Relaxed structures from a DFT study of Ge on P's site at the intrinsic stacking fault on (111) in GaP (F-43m)

They can include metastable forms, forms that only their symmetry keeps from distorting, and reference structures, such as a clean host or a free molecule. Many lattices were held, and may come from another functional. Learned potentials proposed many of the starting structures, and made any amorphous part.

A periodic cell with the fault and a point defect at one site (96 Ga, 1 Ge and 95 P atoms, charge -1), relaxed in r2SCAN:
192
Lattice="11.5961 -6.695 0 0 13.3901 0 0 0 25.2799" pbc="T T T"
P 7.73 0.002 2.347
P 3.864 6.697 2.347
P 5.801 -3.349 2.352
P 9.661 -3.323 2.357
Ge -0.001 0.001 2.354
P 3.886 -0.009 2.357
P 5.793 3.347 2.352
P 9.643 3.336 2.357
P 1.933 3.372 2.357
P -0.001 6.701 2.352
P 7.709 6.686 2.356
P 1.951 10.03 2.357
Ga 7.739 -4.467 3.127
Ga 1.935 -1.116 3.137
Ga 5.808 -1.115 3.13
Ga 9.658 -1.105 3.13
Ga -0.001 2.235 3.137
Ga 3.855 2.228 3.127
Ga 7.724 2.224 3.13
Ga 11.595 2.244 3.127
Ga 1.937 5.59 3.13
Ga 5.787 5.58 3.13
Ga 9.66 5.579 3.137
Ga 3.87 8.919 3.13
P 1.953 -1.129 5.518
P 5.801 -1.121 5.505
P 9.666 -1.114 5.505
P 3.863 2.228 5.502
P 7.727 2.23 5.505
P 0 2.252 5.518
P 1.931 5.581 5.505
P 5.797 5.574 5.505
P 9.644 5.567 5.518
P 0.001 8.93 5.502
P 3.87 8.925 5.505
P 7.735 8.923 5.502
Ga 9.672 -5.585 6.283
Ga 3.87 -2.235 6.306
Ga 7.735 -2.235 6.287
Ga 1.925 1.11 6.282
Ga 5.796 1.112 6.286
Ga 9.664 1.118 6.287
Ga 0.001 4.466 6.306
Ga 3.863 4.46 6.287
Ga 7.728 4.46 6.306
Ga 1.934 7.813 6.286
Ga 5.801 7.807 6.286
Ga 0.001 11.167 6.282
P 7.735 -2.236 8.66
P 1.935 1.113 8.658
P 5.798 1.112 8.66
P 9.665 1.115 8.66
P 0.002 4.47 8.674
P 3.865 4.46 8.66
P 7.725 4.456 8.674
P 1.935 7.81 8.66
P 5.802 7.807 8.66
P 9.665 7.808 8.658
P 0.002 11.155 8.658
P 3.875 11.151 8.674
Ga 7.733 -0.003 9.45
Ga 3.867 6.692 9.45
Ga 0.002 13.387 9.45
Ga 9.667 -3.351 9.452
Ga 3.866 -0.003 9.452
Ga 1.933 3.344 9.452
Ga 5.794 3.342 9.458
Ga 9.666 3.346 9.452
Ga 0.002 6.699 9.458
Ga 7.734 6.692 9.452
Ga 1.934 10.042 9.452
Ga 5.806 10.037 9.458
P 5.803 -3.351 11.837
P 9.665 -3.35 11.833
P 0.002 -0.002 11.832
P 3.867 -0.002 11.833
P 7.733 -0.002 11.832
P 1.935 3.345 11.833
P 5.797 3.344 11.837
P 9.666 3.345 11.833
P 0.002 6.696 11.837
P 3.867 6.693 11.832
P 7.733 6.694 11.833
P 1.934 10.04 11.833
Ga 9.666 -5.581 12.629
Ga 3.867 -2.234 12.626
Ga 7.734 -2.233 12.63
Ga 1.934 1.114 12.629
Ga 5.8 1.112 12.63
Ga 9.664 1.115 12.63
Ga 0.002 4.461 12.626
Ga 3.865 4.462 12.63
Ga 7.732 4.461 12.626
Ga 1.936 7.81 12.63
Ga 5.8 7.807 12.63
Ga 0.002 11.157 12.629
P 9.665 -5.579 15.006
P 3.865 -2.23 15.003
P 7.732 -2.23 15.007
P 1.934 1.116 15.006
P 5.8 1.116 15.007
P 9.664 1.116 15.007
P 0.001 4.463 15.003
P 3.866 4.465 15.007
P 7.733 4.465 15.003
P 1.934 7.811 15.007
P 5.798 7.811 15.007
P 0.001 11.159 15.006
Ga 5.797 -3.345 15.796
Ga 9.665 -3.346 15.798
Ga 0.001 0.001 15.8
Ga 3.866 0 15.798
Ga 7.732 0.001 15.802
Ga 1.933 3.349 15.798
Ga 5.801 3.35 15.796
Ga 9.664 3.349 15.798
Ga 0.001 6.693 15.796
Ga 3.866 6.696 15.802
Ga 7.732 6.695 15.798
Ga 1.934 10.044 15.798
P 5.793 -3.342 18.158
P 9.662 -3.344 18.161
P -0.001 0.003 18.163
P 3.865 0.004 18.161
P 7.73 0.003 18.165
P 1.933 3.351 18.161
P 5.802 3.353 18.158
P 9.663 3.351 18.161
P -0.001 6.693 18.158
P 3.865 6.698 18.165
P 7.73 6.699 18.161
P 1.932 10.046 18.161
Ga 7.725 -4.457 18.946
Ga 3.87 2.238 18.946
Ga -0.001 8.924 18.946
Ga 1.933 -1.113 18.955
Ga 5.796 -1.111 18.956
Ga 9.663 -1.114 18.956
Ga -0.001 2.236 18.955
Ga 7.732 2.236 18.956
Ga 1.932 5.581 18.956
Ga 5.799 5.583 18.956
Ga 9.662 5.582 18.955
Ga 3.863 8.931 18.956
P 7.72 -4.453 21.304
P 11.594 -4.46 21.315
P 1.929 -1.11 21.316
P 5.794 -1.11 21.319
P 9.661 -1.113 21.319
P 3.873 2.241 21.304
P 7.731 2.238 21.319
P 11.594 2.226 21.304
P 1.931 5.581 21.319
P 5.798 5.585 21.319
P 9.663 5.585 21.316
P 3.861 8.933 21.319
Ga 9.649 -5.567 22.102
Ga 3.86 -2.225 22.115
Ga 7.727 -2.227 22.112
Ga 11.594 -2.231 22.115
Ga 1.943 1.128 22.102
Ga 5.797 1.123 22.112
Ga 9.664 1.119 22.112
Ga 3.866 4.468 22.112
Ga 7.733 4.47 22.115
Ga 11.594 4.454 22.102
Ga 1.929 7.814 22.112
Ga 5.795 7.818 22.112
P 9.659 -5.574 24.448
P 1.934 1.122 24.448
P 11.594 4.464 24.449
P 3.859 -2.225 24.477
P 7.729 -2.229 24.474
P 11.594 -2.232 24.477
P 5.795 1.12 24.474
P 9.663 1.121 24.474
P 3.863 4.466 24.474
P 7.733 4.47 24.478
P 1.93 7.816 24.474
P 5.797 7.815 24.474
Ga 11.595 -6.691 25.263
Ga 9.661 -3.354 25.271
Ga 5.793 -3.342 25.265
Ga 3.855 0.01 25.271
Ga 7.729 0.004 25.262
Ga 11.594 0.001 25.266
Ga 1.931 3.342 25.271
Ga 5.799 3.353 25.266
Ga 9.671 3.356 25.271
Ga 3.863 6.699 25.262
Ga 7.737 6.705 25.271
Ga 1.922 10.051 25.271

A periodic cell with the fault and a point defect at one site (96 Ga, 1 Ge and 95 P atoms, charge -1), relaxed in r2SCAN:
192
Lattice="11.5961 -6.695 0 0 13.3901 0 0 0 25.2799" pbc="T T T"
P 5.802 -3.347 2.35
P 9.667 -3.349 2.346
P 7.732 -0.003 2.349
P 5.794 3.346 2.346
P 9.659 3.348 2.349
P 0.002 6.699 2.35
P 3.863 6.699 2.35
P 7.728 6.692 2.349
P 1.932 10.047 2.346
P 3.885 -0.011 2.361
P 1.932 3.371 2.362
P 11.576 6.684 2.362
Ga 7.734 -4.465 3.131
Ga 1.932 -1.105 3.126
Ga 9.666 -1.117 3.131
Ga 0.008 2.227 3.127
Ga 3.856 2.227 3.126
Ga 7.728 2.23 3.131
Ga 5.794 5.578 3.131
Ga -0.001 8.931 3.131
Ga 3.865 8.931 3.131
Ga 5.801 -1.117 3.15
Ga 1.932 5.584 3.151
Ga 9.66 5.578 3.15
P 7.733 -4.464 5.505
P 1.932 -1.115 5.503
P 5.806 -1.12 5.519
P 9.665 -1.116 5.505
P -0.001 2.233 5.503
P 3.865 2.233 5.503
P 7.728 2.231 5.505
P 1.932 5.59 5.52
P 5.795 5.579 5.505
P 9.655 5.576 5.519
P -0.001 8.93 5.505
P 3.865 8.93 5.504
Ga 9.665 -5.579 6.293
Ga 3.865 -2.229 6.292
Ga 7.737 -2.234 6.298
Ga 1.933 1.117 6.289
Ga 5.796 1.116 6.292
Ga 9.663 1.117 6.289
Ga 0.001 4.463 6.293
Ga 3.864 4.463 6.292
Ga 7.725 4.461 6.298
Ga 1.932 7.819 6.298
Ga 5.798 7.812 6.288
Ga 0 11.162 6.292
P 9.664 -5.577 8.662
P 3.865 -2.23 8.662
P 7.734 -2.232 8.666
P 1.933 1.117 8.659
P 5.798 1.118 8.662
P 9.663 1.117 8.658
P 0 4.465 8.662
P 3.866 4.465 8.662
P 7.727 4.463 8.665
P 1.933 7.816 8.666
P 5.798 7.812 8.658
P 0 11.16 8.662
Ga 5.798 -3.346 9.453
Ga 9.666 -3.347 9.459
Ga 0 0.002 9.454
Ga 3.865 0.002 9.454
Ga 7.731 0.002 9.453
Ga 1.933 3.349 9.454
Ga 5.796 3.348 9.458
Ga 9.664 3.349 9.453
Ga 0 6.697 9.454
Ga 3.866 6.697 9.453
Ga 7.73 6.697 9.453
Ga 1.933 10.047 9.459
P 5.798 -3.347 11.831
P 9.664 -3.347 11.836
P 0 0.001 11.832
P 3.865 0.001 11.832
P 7.731 0.002 11.831
P 1.933 3.348 11.832
P 5.798 3.349 11.835
P 9.664 3.348 11.831
P -0.001 6.696 11.832
P 3.867 6.696 11.831
P 7.73 6.697 11.831
P 1.933 10.044 11.835
Ga 9.663 -5.579 12.631
Ga 3.866 -2.23 12.63
Ga 7.729 -2.229 12.628
Ga 1.933 1.117 12.631
Ga 5.798 1.116 12.63
Ga 9.663 1.117 12.632
Ga 0.001 4.465 12.631
Ga 3.865 4.465 12.63
Ga 7.733 4.466 12.628
Ga 1.933 7.81 12.628
Ga 5.798 7.812 12.632
Ga -0.001 11.159 12.63
P 9.664 -5.578 15.004
P 3.866 -2.231 15.004
P 7.727 -2.228 15.001
P 1.933 1.117 15.006
P 5.799 1.117 15.004
P 9.664 1.117 15.007
P 0 4.464 15.004
P 3.866 4.464 15.004
P 7.736 4.467 15.001
P 1.933 7.806 15.001
P 5.799 7.811 15.007
P 0.001 11.159 15.004
Ga 5.797 -3.346 15.801
Ga 9.659 -3.344 15.792
Ga 0 0 15.801
Ga 3.867 0 15.801
Ga 7.73 0.002 15.802
Ga 1.934 3.349 15.801
Ga 9.666 3.349 15.802
Ga 5.804 3.351 15.792
Ga 0.001 6.694 15.801
Ga 3.866 6.694 15.802
Ga 7.733 6.697 15.802
Ga 1.933 10.037 15.792
P 9.655 -3.342 18.149
P 5.807 3.353 18.149
P 1.933 10.032 18.149
P 5.796 -3.347 18.163
P 0.002 0.001 18.16
P 3.865 0.001 18.16
P 7.729 0.002 18.164
P 1.933 3.346 18.16
P 9.666 3.348 18.164
P 0 6.693 18.164
P 3.866 6.692 18.164
P 7.733 6.696 18.164
Ga 11.584 -4.456 18.946
Ga 3.878 2.239 18.946
Ga 1.933 12.26 18.946
Ga 7.73 -4.461 18.956
Ga 5.795 -1.114 18.959
Ga 9.662 -1.116 18.956
Ga 7.732 2.234 18.956
Ga 1.933 5.575 18.959
Ga 5.801 5.579 18.956
Ga 9.668 5.581 18.959
Ga 0.002 8.925 18.956
Ga 3.865 8.925 18.956
P 7.732 -4.463 21.318
P 11.593 -4.461 21.293
P 5.795 -1.114 21.322
P 9.664 -1.117 21.318
P 3.869 2.233 21.293
P 7.73 2.232 21.318
P 1.933 5.575 21.322
P 5.798 5.577 21.318
P 9.667 5.581 21.322
P 0.001 8.928 21.318
P 3.865 8.927 21.318
P 1.933 12.27 21.293
Ga 9.672 -5.574 22.115
Ga 3.857 -2.227 22.115
Ga 7.729 -2.23 22.11
Ga 1.933 1.116 22.104
Ga 5.79 1.121 22.115
Ga 9.664 1.116 22.106
Ga 0 4.453 22.115
Ga 3.866 4.453 22.115
Ga 7.734 4.465 22.11
Ga 1.933 7.808 22.11
Ga 5.798 7.81 22.106
Ga 0.009 11.163 22.115
P 7.735 -2.234 24.476
P 11.594 -2.209 24.481
Ge 1.933 1.116 24.474
P 5.819 1.106 24.48
P 9.663 1.116 24.472
P 3.867 4.486 24.481
P 7.726 4.461 24.476
P 11.577 4.45 24.481
P 1.933 7.816 24.476
P 5.798 7.811 24.472
P 9.643 7.801 24.481
P 3.884 11.145 24.48
Ga 9.673 -3.353 25.251
Ga 3.868 -0.001 25.261
Ga 7.741 -0.001 25.255
Ga 11.592 0.009 25.255
Ga 5.789 3.342 25.251
Ga 9.658 3.339 25.254
Ga 1.933 3.35 25.261
Ga 3.87 6.704 25.255
Ga 7.72 6.694 25.255
Ga 11.594 6.694 25.261
Ga 5.804 10.034 25.255
Ga 1.933 10.054 25.251
